Relaxed point defects in Li2TaNbO6 (R3)

Each is one defect in a periodic cell, named by the atoms that it adds and removes. Nearby atoms may have rearranged, and its site needn't be the most stable one. Unless it was free, the lattice is the bulk crystal's, which may come from another functional.

One interstitial O atom (Li16Nb8O49Ta8, charge -2), loosely relaxed in r2SCAN:
81
Lattice="-5.1363 -8.8963 0 -10.2726 0 0 -5.1363 -2.9654 -9.2268" pbc="T T T"
Li -10.212 -3.002 -9.166
Ta -17.967 -10.396 -8.56
Ta -12.808 -10.325 -8.627
Ta -15.419 -5.92 -8.543
Ta -10.266 -5.94 -8.531
O -11.164 -10.551 -7.663
O -13.468 -8.822 -7.656
O -8.688 -2.794 -7.665
O -16.317 -10.553 -7.619
O -8.327 -8.899 -7.574
O -16.402 -7.263 -7.619
O -13.815 -6.073 -7.568
O -8.614 -6.087 -7.582
O -10.947 -4.365 -7.64
O -5.819 -4.381 -7.637
O -13.811 -2.833 -7.609
O -11.361 -7.102 -7.422
Li -10.279 -8.799 -7.232
Li -7.724 -4.396 -6.992
Li -15.354 -8.896 -6.947
Li -12.794 -4.451 -6.83
Nb -12.859 -7.383 -6.165
Nb -7.699 -7.418 -6.232
Nb -10.274 -2.971 -6.235
Nb -5.15 -2.926 -6.249
O -14.626 -7.672 -5.414
O -14.754 -10.33 -5.298
O -9.641 -10.269 -5.344
O -17.029 -8.775 -5.259
O -9.386 -7.575 -5.318
O -7.011 -5.884 -5.289
O -9.248 -4.323 -5.311
O -11.904 -3.235 -5.316
O -6.812 -3.147 -5.319
O -11.902 -8.745 -5.235
O -12.272 -5.84 -5.218
O -14.451 -4.239 -5.227
Li -12.844 -1.571 -4.828
Li -15.389 -5.985 -4.662
Li -10.355 -5.868 -4.594
Li -7.727 -1.479 -4.579
Ta -15.397 -8.858 -3.928
Ta -10.254 -8.859 -3.945
Ta -7.702 -4.461 -3.95
Ta -12.986 -4.471 -3.762
O -13.909 -6.182 -3.323
O -3.142 -2.57 -3.326
O -13.732 -9.12 -3.024
O -5.818 -7.392 -2.979
O -10.959 -7.339 -3.026
O -8.71 -5.769 -3.016
O -11.229 -4.626 -3.003
O -6.059 -4.634 -2.997
O -8.348 -2.929 -3.013
O -6.089 -1.333 -3.01
O -8.657 -8.947 -2.947
O -11.164 -1.315 -2.946
Li -12.838 -7.495 -2.389
Li -4.991 -2.932 -2.448
Li -7.639 -7.347 -2.276
Li -10.257 -2.968 -2.333
O -3.568 -4.384 -1.967
Nb -4.947 -5.855 -1.703
Nb -2.553 -1.5 -1.717
Nb -10.287 -5.918 -1.623
Nb -7.67 -1.5 -1.613
O -6.813 -6.192 -0.764
O -12.128 -8.853 -0.698
O -7.079 -8.867 -0.711
O -14.337 -7.303 -0.734
O -9.314 -7.263 -0.685
O -11.928 -6.12 -0.672
O -9.607 -4.373 -0.697
O -6.713 -2.853 -0.669
O -11.822 -2.804 -0.717
O -4.228 -1.828 -0.734
O -9.342 -1.674 -0.689
Li -2.674 -4.419 -0.226
Li -5.162 -8.878 -0.072
O -4.788 -4.724 -0.089
Li -7.66 -4.52 -0.013

One interstitial O atom (Li16Nb8O49Ta8, charge +2), loosely relaxed in r2SCAN:
81
Lattice="-5.1363 -8.8963 0 -10.2726 0 0 -5.1363 -2.9654 -9.2268" pbc="T T T"
Li -10.278 -2.957 -9.201
Li -5.157 -2.996 -9.193
Ta -10.54 -5.94 -8.739
Ta -17.945 -10.404 -8.547
Ta -12.802 -10.374 -8.539
Ta -15.33 -5.943 -8.479
O -7.722 -5.25 -8.405
O -8.613 -6.214 -7.856
O -13.479 -8.82 -7.656
O -8.32 -8.83 -7.658
O -10.906 -4.417 -7.683
O -16.289 -10.571 -7.637
O -11.162 -10.559 -7.609
O -11.22 -7.275 -7.621
O -13.684 -6.118 -7.616
O -5.613 -4.342 -7.612
O -13.76 -2.805 -7.567
O -8.673 -2.796 -7.605
O -16.344 -7.256 -7.542
Li -15.353 -8.939 -6.988
Li -10.229 -8.881 -7.024
Li -12.793 -4.429 -6.889
Li -7.52 -4.216 -6.769
Nb -7.648 -7.495 -6.188
Nb -12.863 -7.425 -6.21
Nb -10.246 -2.984 -6.246
Nb -5.064 -2.945 -6.203
O -9.376 -7.589 -5.379
O -7.064 -5.871 -5.363
O -14.771 -10.339 -5.28
O -9.548 -10.287 -5.278
O -11.854 -8.803 -5.314
O -14.512 -7.648 -5.305
O -12.174 -5.9 -5.294
O -14.39 -4.308 -5.265
O -9.239 -4.324 -5.338
O -11.921 -3.221 -5.338
O -6.761 -3.166 -5.316
O -17.007 -8.833 -5.246
Li -12.824 -1.596 -4.705
Li -10.25 -5.922 -4.636
Li -5.141 -5.936 -4.597
Li -7.722 -1.55 -4.646
Ta -10.358 -8.88 -4.006
Ta -15.439 -8.942 -3.909
Ta -12.819 -4.471 -3.926
Ta -7.692 -4.462 -3.944
O -8.354 -2.895 -3.079
O -13.762 -9.062 -2.998
O -8.638 -8.981 -3.018
O -5.82 -7.389 -3.037
O -10.934 -7.347 -3.047
O -13.822 -5.802 -3.004
O -8.697 -5.765 -2.999
O -6.043 -4.673 -3.049
O -11.172 -4.621 -3.007
O -3.183 -2.902 -3.021
O -6.136 -1.313 -3.019
O -11.264 -1.37 -2.926
Li -10.203 -3.004 -2.452
Li -5.124 -3 -2.477
Li -12.825 -7.384 -2.321
Li -7.693 -7.308 -2.317
Nb -2.755 -1.309 -1.757
Nb -7.793 -1.435 -1.673
Nb -10.28 -5.951 -1.629
Nb -5.128 -5.979 -1.637
O -4.387 -1.693 -0.853
O -4.539 -4.393 -0.75
O -12.189 -8.884 -0.679
O -7.067 -8.872 -0.668
O -14.411 -7.296 -0.673
O -9.27 -7.251 -0.681
O -11.961 -6.174 -0.74
O -6.815 -6.167 -0.729
O -9.723 -4.344 -0.692
O -6.865 -2.914 -0.731
O -9.442 -1.72 -0.742
O -1.871 -2.84 -0.375
Li -7.814 -4.57 -0.053
Li -12.969 -4.675 -0.04

One interstitial O atom (Li16Nb8O49Ta8, charge +4), loosely relaxed in r2SCAN:
81
Lattice="-5.1363 -8.8963 0 -10.2726 0 0 -5.1363 -2.9654 -9.2268" pbc="T T T"
Ta -12.802 -10.478 -8.663
Ta -10.173 -6.19 -8.709
Ta -15.477 -5.958 -8.615
Ta -18.01 -10.377 -8.547
O -16.425 -7.311 -7.705
O -13.772 -6.227 -7.7
O -8.576 -6.137 -7.667
O -13.948 -2.775 -7.696
O -11.22 -10.562 -7.604
O -13.543 -8.921 -7.629
O -8.362 -8.862 -7.615
O -11.237 -7.3 -7.618
O -5.722 -4.454 -7.577
O -8.685 -2.822 -7.587
O -16.402 -10.728 -7.505
O -10.787 -4.529 -7.47
Li -13.51 -4.487 -7.212
Li -15.558 -8.952 -7.134
Li -10.207 -8.921 -6.892
Li -7.657 -4.494 -6.949
Nb -12.885 -7.586 -6.475
O -11.812 -4.469 -6.462
Nb -7.696 -7.367 -6.258
Nb -10.102 -2.85 -6.178
Nb -5.175 -2.883 -6.23
O -11.893 -5.61 -5.518
O -14.529 -10.208 -5.386
O -16.86 -8.703 -5.385
O -14.205 -4.176 -5.351
O -9.64 -10.261 -5.321
O -11.823 -8.647 -5.295
O -9.313 -7.622 -5.283
O -7.024 -5.842 -5.336
O -6.78 -3.184 -5.282
O -14.421 -7.465 -5.247
O -9.281 -4.277 -5.239
Li -5.101 -5.761 -4.774
Li -7.81 -10.064 -4.731
O -11.618 -2.543 -4.6
Li -10.151 -5.934 -4.55
Li -7.608 -1.502 -4.523
Ta -15.277 -8.775 -4.114
Ta -10.294 -8.861 -3.927
Ta -7.696 -4.477 -3.915
Ta -12.899 -4.394 -3.822
O -11.216 -1.674 -3.455
O -13.8 -5.815 -3.063
O -13.796 -9.121 -2.986
O -8.584 -9.145 -3.032
O -5.836 -7.496 -2.96
O -10.948 -7.351 -3.016
O -8.689 -5.823 -3.016
O -11.216 -4.678 -2.987
O -6.007 -4.715 -3.04
O -8.299 -2.956 -2.969
O -6.143 -1.316 -3.035
O -3.353 -2.967 -2.864
Li -7.768 -7.468 -2.461
Li -5.294 -3.001 -2.476
Li -12.818 -7.435 -2.303
Li -10.202 -3.056 -2.35
Nb -5.194 -6.062 -1.689
Nb -10.272 -5.942 -1.622
Nb -7.697 -1.474 -1.593
Nb -2.712 -1.508 -1.595
O -11.835 -2.794 -0.757
O -12.163 -8.857 -0.662
O -6.994 -8.876 -0.718
O -14.378 -7.284 -0.734
O -9.252 -7.313 -0.687
O -6.791 -6.11 -0.661
O -4.395 -4.476 -0.727
O -9.616 -4.389 -0.746
O -6.622 -2.824 -0.685
O -9.354 -1.696 -0.69
O -11.899 -6.183 -0.648
O -4.251 -1.61 -0.549
Li -7.751 -4.396 -0.209
Li -10.325 -8.827 -0.006
Li -12.759 -4.53 -0.01
Li -10.213 -0.043 -0.003

One interstitial O atom (Li16Nb8O49Ta8, charge -1, atomic moments summing to 0.9 μB), loosely relaxed in r2SCAN:
81
Lattice="-5.1363 -8.8963 0 -10.2726 0 0 -5.1363 -2.9654 -9.2268" pbc="T T T"
Li -15.361 -2.958 -9.178
Ta -17.939 -10.34 -8.584
Ta -10.271 -5.916 -8.554
Ta -12.821 -10.379 -8.545
Ta -15.397 -5.909 -8.516
O -16.288 -10.549 -7.634
O -11.182 -10.546 -7.593
O -13.494 -8.848 -7.634
O -8.327 -8.821 -7.646
O -11.265 -7.262 -7.637
O -13.745 -6.077 -7.587
O -8.66 -6.089 -7.585
O -10.934 -4.387 -7.627
O -5.815 -4.337 -7.619
O -13.817 -2.79 -7.646
O -8.67 -2.828 -7.614
O -16.43 -7.158 -7.451
Li -10.229 -8.874 -6.956
Li -15.399 -8.843 -7.029
Li -12.836 -4.399 -6.967
Li -7.681 -4.444 -6.857
Nb -12.83 -7.409 -6.236
Nb -7.693 -7.386 -6.201
Nb -5.136 -2.967 -6.221
Nb -10.256 -2.932 -6.238
O -9.445 -7.641 -5.378
O -14.746 -10.282 -5.321
O -9.599 -10.316 -5.298
O -11.87 -8.769 -5.295
O -14.508 -7.591 -5.319
O -12.143 -5.874 -5.303
O -7.081 -5.819 -5.283
O -14.364 -4.303 -5.298
O -9.271 -4.269 -5.26
O -6.761 -3.198 -5.263
O -11.921 -3.148 -5.313
O -17.008 -8.74 -5.249
Li -10.25 -5.944 -4.752
Li -5.165 -5.888 -4.604
Li -7.686 -1.527 -4.637
Li -2.57 -1.475 -4.571
Ta -10.259 -8.876 -3.952
Ta -15.386 -8.871 -3.934
Ta -12.808 -4.446 -3.945
Ta -7.76 -4.466 -3.838
O -8.697 -6.215 -3.358
O -8.348 -2.713 -3.197
O -8.619 -9.105 -3.018
O -13.761 -9.003 -2.973
O -10.97 -7.396 -2.988
O -5.783 -7.341 -3.021
O -13.786 -5.776 -3.01
O -11.127 -4.617 -3.023
O -6.024 -4.641 -3.042
O -3.193 -2.925 -3.008
O -11.243 -1.317 -2.998
O -6.092 -1.332 -3.006
Li -5.114 -2.959 -2.359
Li -10.209 -2.896 -2.385
Li -7.644 -7.52 -2.34
Li -12.804 -7.369 -2.277
O -8.475 -4.793 -1.98
Nb -10.16 -5.927 -1.715
Nb -7.678 -1.483 -1.667
Nb -5.104 -5.912 -1.625
Nb -2.559 -1.48 -1.599
O -12.177 -8.874 -0.678
O -7.007 -8.827 -0.7
O -14.385 -7.269 -0.699
O -9.209 -7.285 -0.718
O -11.91 -6.191 -0.74
O -4.444 -4.365 -0.704
O -6.702 -2.836 -0.717
O -9.369 -1.779 -0.732
O -4.246 -1.658 -0.703
O -6.711 -6.159 -0.641
O -11.893 -2.796 -0.624
O -9.944 -4.519 -0.333
Li -7.726 -4.488 -0.102
Li -10.264 -8.877 -0.009
Li -12.768 -4.502 -0.04

One interstitial O atom (Li16Nb8O49Ta8, charge +1, atomic moments summing to 0.9 μB), loosely relaxed in r2SCAN:
81
Lattice="-5.1363 -8.8963 0 -10.2726 0 0 -5.1363 -2.9654 -9.2268" pbc="T T T"
Li -5.134 -2.965 -9.213
Li -17.728 -7.41 -9.112
Ta -17.957 -10.352 -8.562
Ta -12.849 -10.371 -8.586
Ta -15.378 -5.886 -8.557
Ta -10.326 -5.769 -8.426
O -11.196 -10.547 -7.657
O -13.484 -8.832 -7.67
O -8.355 -8.811 -7.662
O -5.802 -4.374 -7.654
O -13.848 -2.783 -7.669
O -8.735 -2.821 -7.666
O -16.327 -10.516 -7.609
O -16.403 -7.229 -7.641
O -11.275 -7.213 -7.598
O -13.754 -6.095 -7.616
O -8.653 -6.054 -7.582
O -11.047 -4.29 -7.591
Li -10.262 -8.862 -6.985
Li -15.395 -8.84 -7.016
Li -7.687 -4.405 -6.964
Li -12.918 -4.401 -6.931
Nb -5.141 -2.919 -6.263
Nb -12.833 -7.411 -6.248
Nb -7.691 -7.395 -6.225
Nb -10.262 -2.926 -6.217
O -14.526 -7.64 -5.352
O -12.148 -5.851 -5.357
O -14.386 -4.278 -5.382
O -14.683 -10.299 -5.31
O -9.608 -10.293 -5.331
O -16.981 -8.769 -5.325
O -11.842 -8.754 -5.314
O -9.363 -7.602 -5.315
O -7.013 -5.866 -5.294
O -9.262 -4.279 -5.304
O -6.797 -3.162 -5.317
O -11.921 -3.141 -5.299
Li -15.345 -5.922 -4.773
Li -10.259 -5.922 -4.602
Li -7.653 -1.481 -4.585
Li -2.588 -1.493 -4.616
Ta -15.379 -8.961 -3.997
Ta -10.272 -8.871 -3.954
Ta -12.846 -4.485 -3.989
Ta -7.686 -4.43 -3.94
O -13.867 -5.917 -3.25
O -5.882 -7.419 -3.06
O -3.253 -2.946 -3.063
O -13.777 -9.081 -2.999
O -8.641 -9.116 -3.002
O -10.929 -7.354 -3.038
O -8.698 -5.773 -3.041
O -11.213 -4.647 -3.018
O -6.028 -4.604 -2.968
O -8.35 -2.915 -3.011
O -11.267 -1.357 -3.043
O -6.15 -1.317 -3.037
Li -12.815 -7.414 -2.391
Li -5.143 -2.881 -2.444
Li -7.786 -7.434 -2.331
Li -10.268 -2.975 -2.34
Nb -5.194 -6.116 -1.816
Nb -10.261 -5.902 -1.638
Nb -7.674 -1.476 -1.611
Nb -2.556 -1.521 -1.646
O -3.8 -4.546 -1.226
O -14.392 -7.271 -0.763
O -6.85 -6.225 -0.797
O -7.07 -8.892 -0.696
O -12.154 -8.831 -0.694
O -9.289 -7.281 -0.719
O -11.934 -6.129 -0.715
O -9.592 -4.383 -0.7
O -11.797 -2.83 -0.716
O -6.661 -2.829 -0.676
O -4.241 -1.819 -0.699
O -9.352 -1.669 -0.703
O -4.732 -4.655 -0.246
Li -10.253 -8.844 -0.024
Li -7.664 -4.48 -0.038

One interstitial O atom (Li16Nb8O49Ta8, charge +3, atomic moments summing to 0.9 μB), loosely relaxed in r2SCAN:
81
Lattice="-5.1363 -8.8963 0 -10.2726 0 0 -5.1363 -2.9654 -9.2268" pbc="T T T"
Li -15.416 -11.845 -9.186
Li -5.169 -2.999 -9.205
Ta -10.556 -5.939 -8.749
Ta -17.967 -10.407 -8.547
Ta -12.807 -10.373 -8.539
Ta -15.285 -5.992 -8.497
O -7.728 -5.197 -8.484
O -8.543 -6.135 -7.856
O -13.473 -8.812 -7.66
O -8.321 -8.82 -7.654
O -10.896 -4.422 -7.677
O -16.319 -10.587 -7.626
O -11.17 -10.57 -7.602
O -11.205 -7.269 -7.609
O -13.667 -6.109 -7.609
O -5.689 -4.392 -7.623
O -13.817 -2.839 -7.6
O -8.683 -2.796 -7.608
O -16.343 -7.254 -7.546
Li -15.347 -8.954 -6.99
Li -10.224 -8.877 -7.039
Li -12.79 -4.419 -6.886
Li -7.596 -4.203 -6.722
Nb -7.632 -7.511 -6.165
Nb -12.847 -7.432 -6.203
Nb -10.254 -2.983 -6.238
Nb -5.077 -2.925 -6.19
O -9.37 -7.592 -5.383
O -7.065 -5.877 -5.352
O -14.773 -10.335 -5.28
O -9.544 -10.294 -5.273
O -11.849 -8.819 -5.313
O -14.504 -7.648 -5.302
O -12.176 -5.902 -5.29
O -14.402 -4.303 -5.27
O -9.234 -4.319 -5.333
O -11.931 -3.228 -5.342
O -6.766 -3.169 -5.312
O -16.999 -8.845 -5.236
Li -10.245 -5.92 -4.65
Li -12.812 -1.602 -4.713
Li -7.732 -1.558 -4.653
Li -5.137 -5.931 -4.597
Ta -10.368 -8.878 -4.008
Ta -15.418 -8.93 -3.91
Ta -12.824 -4.474 -3.928
Ta -7.695 -4.466 -3.931
O -8.346 -2.892 -3.072
O -13.745 -9.062 -2.997
O -8.623 -8.949 -3.04
O -10.944 -7.352 -3.045
O -5.807 -7.386 -3.032
O -13.824 -5.797 -2.998
O -8.705 -5.765 -2.994
O -6.044 -4.673 -3.036
O -11.183 -4.625 -2.999
O -3.178 -2.893 -3.019
O -6.11 -1.317 -2.999
O -11.256 -1.365 -2.926
Li -10.204 -3.007 -2.465
Li -5.117 -3.009 -2.477
Li -12.835 -7.378 -2.321
Li -7.678 -7.285 -2.315
Nb -2.743 -1.27 -1.812
Nb -7.799 -1.431 -1.673
Nb -10.291 -5.971 -1.638
Nb -5.124 -5.971 -1.635
O -4.354 -1.677 -0.829
O -12.197 -8.891 -0.668
O -7.064 -8.874 -0.671
O -14.415 -7.292 -0.673
O -9.272 -7.252 -0.679
O -11.963 -6.195 -0.727
O -6.809 -6.174 -0.727
O -9.722 -4.355 -0.694
O -4.523 -4.378 -0.73
O -6.865 -2.919 -0.721
O -9.444 -1.727 -0.732
O -1.873 -2.844 -0.376
Li -12.973 -4.685 -0.053
Li -7.799 -4.591 -0.079

One interstitial O atom (Li38Nb19O115Ta19), loosely relaxed in r2SCAN:
191
Lattice="7.7044 10.379 4.6134 12.8407 -1.4827 -4.6134 -5.1363 11.8617 -4.6134" pbc="T T T"
Li 7.685 10.373 -9.215
O 9.368 7.224 -7.635
O 7.032 8.936 -7.645
O 4.116 10.513 -7.643
O 9.278 10.503 -7.649
O 6.782 11.657 -7.642
O 9.585 13.356 -7.642
Li 7.679 13.325 -6.952
Li 5.135 8.914 -6.945
Li 10.272 8.892 -6.943
Nb 10.275 14.733 -6.325
Nb 10.276 5.921 -6.226
Nb 2.558 10.419 -6.203
Nb 7.704 10.367 -6.235
O 11.527 16.255 -5.847
O 11.303 13.441 -5.367
O 8.535 14.541 -5.387
O 11.172 1.267 -5.317
O 11.28 4.576 -5.309
O 8.6 5.73 -5.322
O 5.802 7.473 -5.317
O 10.94 7.463 -5.31
O 3.554 9.047 -5.317
O 8.709 9.016 -5.323
O 0.894 10.204 -5.289
O 6.025 10.174 -5.33
O 11.172 10.176 -5.317
O -1.899 11.912 -5.326
O 3.252 11.946 -5.313
O 8.366 11.882 -5.305
O 6.108 13.462 -5.313
O 13.87 17.926 -5.329
O 10.558 16.055 -4.765
Li 10.275 2.955 -4.595
Li 2.558 7.417 -4.599
Li 7.704 7.409 -4.599
Li 12.843 7.403 -4.59
Li -0.001 11.869 -4.588
Li 5.144 11.855 -4.585
Li 10.274 11.851 -4.6
Li 7.736 16.281 -4.625
Li 13.007 16.271 -4.574
Ta -2.564 13.306 -3.966
Ta 7.712 13.363 -3.964
Ta 10.261 -0.01 -3.939
Ta 7.707 4.445 -3.944
Ta 12.847 4.437 -3.931
Ta -0.009 8.898 -3.929
Ta 5.135 8.899 -3.943
Ta 10.275 8.894 -3.939
Ta 12.85 13.329 -3.948
Ta 2.568 13.352 -3.935
Ta 15.426 17.8 -3.94
Ta 10.225 17.9 -3.84
O 9.604 1.521 -3.028
O 6.709 3.1 -3.043
O 11.841 3.1 -3.03
O 4.215 4.255 -3.033
O 9.358 4.256 -3.025
O 14.495 4.265 -2.987
O 1.894 5.977 -3.032
O 7.043 5.977 -3.038
O 12.183 5.966 -3.016
O 9.283 7.549 -3.03
O 14.421 7.55 -3.025
O -0.996 7.554 -3.012
O 4.136 7.558 -3.041
O 1.651 8.715 -3.019
O 6.788 8.71 -3.027
O 11.929 8.703 -3.021
O -0.678 10.427 -3.018
O 4.47 10.426 -3.028
O 9.606 10.423 -3.028
O 14.744 10.417 -3.028
O 1.577 12.005 -3.025
O 6.709 12.012 -3.03
O 11.847 11.998 -3.033
O -0.919 13.143 -3.032
O 14.504 13.142 -3.027
O 4.219 13.161 -3.016
O 9.365 13.165 -3.04
O 1.903 14.879 -3.033
O 7.051 14.882 -3.022
O 12.215 14.86 -3.021
O 4.144 16.445 -3.036
O 14.408 16.461 -3.041
O 6.768 17.612 -3.001
O 11.906 17.649 -2.993
O 9.518 19.399 -2.985
O 9.24 16.548 -2.907
Li 5.135 5.932 -2.371
Li 15.458 5.942 -2.391
Li 7.702 10.385 -2.351
Li 0.011 14.812 -2.372
Li 10.277 14.863 -2.389
Li 7.707 1.498 -2.342
Li -0.001 5.927 -2.333
Li 10.276 5.926 -2.343
Li 2.573 10.383 -2.339
Li 12.84 10.376 -2.344
Li 5.145 14.826 -2.341
Li 15.402 14.828 -2.346
Li 7.658 19.289 -2.302
Nb -0.003 2.96 -1.621
Nb 5.138 2.956 -1.64
Nb 10.272 2.96 -1.62
Nb 2.563 7.418 -1.634
Nb 7.71 7.41 -1.631
Nb 12.85 7.406 -1.621
Nb 17.983 7.379 -1.642
Nb 0.002 11.85 -1.621
Nb 5.151 11.865 -1.63
Nb 10.27 11.868 -1.631
Nb 15.409 11.859 -1.625
Nb 2.588 16.302 -1.629
Nb 7.683 16.312 -1.598
Nb 12.838 16.312 -1.622
Nb 5.129 20.749 -1.639
O 5.825 4.508 -0.753
O 0.997 1.603 -0.712
O 6.14 1.619 -0.705
O 3.463 2.735 -0.738
O 8.598 2.773 -0.709
O 0.673 4.497 -0.691
O 10.945 4.501 -0.705
O 3.576 6.064 -0.748
O 8.709 6.062 -0.711
O 13.847 6.082 -0.668
O 16.296 7.116 -0.703
O 0.902 7.204 -0.698
O 6.041 7.198 -0.732
O 11.175 7.214 -0.707
O 18.608 8.926 -0.704
O 3.232 8.952 -0.709
O 8.369 8.955 -0.708
O 13.511 8.958 -0.708
O 1.003 10.501 -0.706
O 6.14 10.507 -0.706
O 11.275 10.521 -0.71
O 16.41 10.508 -0.706
O 3.478 11.655 -0.706
O 8.602 11.666 -0.708
O 13.738 11.662 -0.711
O 0.68 13.382 -0.703
O 5.806 13.402 -0.698
O 10.931 13.409 -0.714
O 16.076 13.399 -0.707
O 3.576 14.948 -0.706
O 8.688 14.96 -0.69
O 13.844 14.967 -0.708
O 0.935 16.07 -0.699
O 6.003 16.118 -0.693
O 11.168 16.113 -0.712
O 3.239 17.849 -0.708
O 8.342 17.862 -0.673
O 6.131 19.415 -0.701
O 3.466 20.564 -0.708
Li 2.615 4.438 -0.069
Li 7.708 4.447 0.006
Li 5.141 8.882 -0.003
Li 10.274 8.897 0.006
Li 15.412 8.9 0.003
Li 2.579 13.33 0.015
Li 7.702 13.339 0.022
Li 12.837 13.346 0.003
Li 5.132 17.793 0.028
Ta 5.137 5.896 0.634
Ta 10.277 5.926 0.664
Ta 2.573 10.377 0.668
Ta 7.703 10.378 0.664
Ta 12.841 10.379 0.667
Ta 5.131 14.824 0.679
Ta 10.263 14.826 0.665
O 4.121 4.476 1.397
O 4.497 7.471 1.508
O 6.772 5.724 1.591
O 9.599 7.458 1.581
O 6.716 9.037 1.591
O 11.842 9.04 1.582
O 4.215 10.179 1.602
O 9.359 10.19 1.584
O 14.49 10.216 1.603
O 7.037 11.901 1.588
O 12.172 11.908 1.572
O 4.145 13.476 1.59
O 9.276 13.487 1.589
O 6.787 14.635 1.601
O 4.466 16.35 1.598
Li 7.699 7.401 2.262
Li 5.135 11.849 2.274
Li 10.272 11.861 2.257

One interstitial O atom (Li16Nb8O49Ta8, charge +4), loosely relaxed in HSE06:
81
Lattice="-5.1363 -8.8963 0 -10.2726 0 0 -5.1363 -2.9654 -9.2268" pbc="T T T"
Ta -12.796 -10.486 -8.674
Ta -10.186 -6.189 -8.7
Ta -15.472 -5.952 -8.61
Ta -18.008 -10.383 -8.544
O -16.431 -7.292 -7.697
O -13.78 -6.232 -7.683
O -8.594 -6.16 -7.659
O -13.948 -2.766 -7.683
O -11.239 -10.581 -7.596
O -13.532 -8.922 -7.626
O -8.338 -8.873 -7.607
O -11.253 -7.308 -7.629
O -5.705 -4.454 -7.575
O -8.699 -2.813 -7.59
O -16.404 -10.738 -7.507
O -10.788 -4.556 -7.426
Li -15.568 -8.945 -7.155
Li -13.498 -4.483 -7.219
Li -7.659 -4.497 -6.964
Li -10.202 -8.924 -6.913
Nb -12.88 -7.595 -6.486
O -11.803 -4.471 -6.461
Nb -7.695 -7.364 -6.258
Nb -5.174 -2.882 -6.23
Nb -10.096 -2.845 -6.188
O -11.888 -5.567 -5.535
O -14.535 -10.214 -5.39
O -16.857 -8.686 -5.38
O -9.656 -10.265 -5.317
O -11.819 -8.624 -5.294
O -9.293 -7.64 -5.278
O -7.044 -5.846 -5.333
O -14.214 -4.163 -5.335
O -6.757 -3.198 -5.273
O -14.412 -7.488 -5.247
O -9.273 -4.244 -5.228
Li -15.374 -5.766 -4.783
Li -7.806 -10.06 -4.744
Li -10.147 -5.925 -4.563
O -11.615 -2.54 -4.591
Li -7.604 -1.501 -4.529
Ta -15.272 -8.778 -4.112
Ta -10.299 -8.855 -3.932
Ta -7.697 -4.473 -3.914
Ta -12.897 -4.392 -3.824
O -11.222 -1.678 -3.479
O -13.806 -5.796 -3.054
O -8.597 -9.156 -3.022
O -13.809 -9.135 -2.98
O -5.815 -7.493 -2.962
O -10.924 -7.351 -3.009
O -8.698 -5.802 -3.011
O -11.234 -4.69 -2.971
O -6.02 -4.725 -3.026
O -8.276 -2.955 -2.962
O -6.15 -1.297 -3.031
O -3.346 -2.974 -2.853
Li -7.764 -7.462 -2.487
Li -5.299 -2.998 -2.499
Li -10.198 -3.053 -2.373
Li -12.814 -7.433 -2.321
Nb -5.188 -6.069 -1.692
Nb -10.276 -5.942 -1.622
Nb -7.696 -1.469 -1.598
Nb -2.724 -1.515 -1.592
O -12.18 -8.863 -0.659
O -7.016 -8.884 -0.715
O -14.377 -7.267 -0.726
O -9.251 -7.291 -0.679
O -6.778 -6.137 -0.665
O -4.422 -4.485 -0.712
O -9.632 -4.397 -0.736
O -11.833 -2.767 -0.746
O -6.621 -2.806 -0.681
O -9.335 -1.713 -0.687
O -11.886 -6.197 -0.642
O -4.241 -1.628 -0.545
Li -7.75 -4.396 -0.233
Li -10.328 -8.829 -0.019
Li -12.76 -4.531 -0.015
Li -10.207 -0.046 -0.013

One interstitial O atom (Li16Nb8O49Ta8, charge +3, atomic moments summing to 0.9 μB), loosely relaxed in HSE06:
81
Lattice="-5.1363 -8.8963 0 -10.2726 0 0 -5.1363 -2.9654 -9.2268" pbc="T T T"
Li -15.414 -11.847 -9.194
Ta -10.539 -5.923 -8.746
Ta -17.971 -10.412 -8.542
Ta -12.808 -10.378 -8.54
Ta -15.274 -6.024 -8.499
O -7.659 -5.218 -8.463
O -8.484 -6.11 -7.862
O -13.45 -8.813 -7.663
O -10.878 -4.422 -7.669
O -16.34 -10.601 -7.615
O -11.185 -10.589 -7.599
O -8.304 -8.824 -7.65
O -11.2 -7.242 -7.602
O -13.674 -6.114 -7.599
O -5.713 -4.42 -7.638
O -13.848 -2.827 -7.606
O -8.702 -2.768 -7.601
O -16.328 -7.261 -7.533
Li -10.222 -8.869 -7.064
Li -15.33 -8.967 -7.004
Li -12.79 -4.407 -6.9
Li -7.628 -4.182 -6.713
Nb -7.626 -7.512 -6.165
Nb -12.847 -7.422 -6.212
Nb -10.258 -2.98 -6.241
Nb -5.08 -2.925 -6.191
O -9.351 -7.615 -5.379
O -14.792 -10.345 -5.275
O -9.568 -10.314 -5.264
O -11.846 -8.801 -5.316
O -14.477 -7.669 -5.301
O -12.194 -5.91 -5.28
O -7.082 -5.894 -5.337
O -14.396 -4.284 -5.278
O -9.232 -4.297 -5.329
O -11.92 -3.238 -5.338
O -6.758 -3.186 -5.311
O -16.997 -8.827 -5.229
Li -10.24 -5.919 -4.671
Li -12.814 -1.602 -4.73
Li -7.736 -1.562 -4.667
Li -15.404 -5.929 -4.611
Ta -10.385 -8.88 -4.012
Ta -15.425 -8.929 -3.91
Ta -12.827 -4.465 -3.928
Ta -7.692 -4.464 -3.93
O -8.333 -2.9 -3.061
O -13.762 -9.079 -2.985
O -8.641 -8.956 -3.034
O -10.938 -7.351 -3.045
O -5.786 -7.388 -3.027
O -13.836 -5.773 -2.997
O -8.719 -5.749 -2.993
O -6.058 -4.681 -3.025
O -11.202 -4.631 -2.983
O -3.17 -2.889 -3.02
O -6.126 -1.296 -3
O -11.264 -1.347 -2.925
Li -10.204 -3.004 -2.49
Li -5.118 -3.001 -2.496
Li -12.845 -7.368 -2.337
Li -7.676 -7.271 -2.335
Nb -2.757 -1.267 -1.816
Nb -7.805 -1.426 -1.671
Nb -10.3 -5.982 -1.645
Nb -5.124 -5.963 -1.634
O -4.328 -1.695 -0.82
O -12.221 -8.899 -0.661
O -7.092 -8.879 -0.673
O -14.41 -7.266 -0.67
O -9.274 -7.229 -0.681
O -11.949 -6.21 -0.72
O -6.797 -6.19 -0.729
O -9.723 -4.367 -0.692
O -4.537 -4.392 -0.715
O -6.848 -2.892 -0.709
O -9.426 -1.746 -0.725
O -1.884 -2.836 -0.331
Li -12.977 -4.7 -0.063
Li -7.777 -4.596 -0.099
Li -0.038 -0.034 -0.001
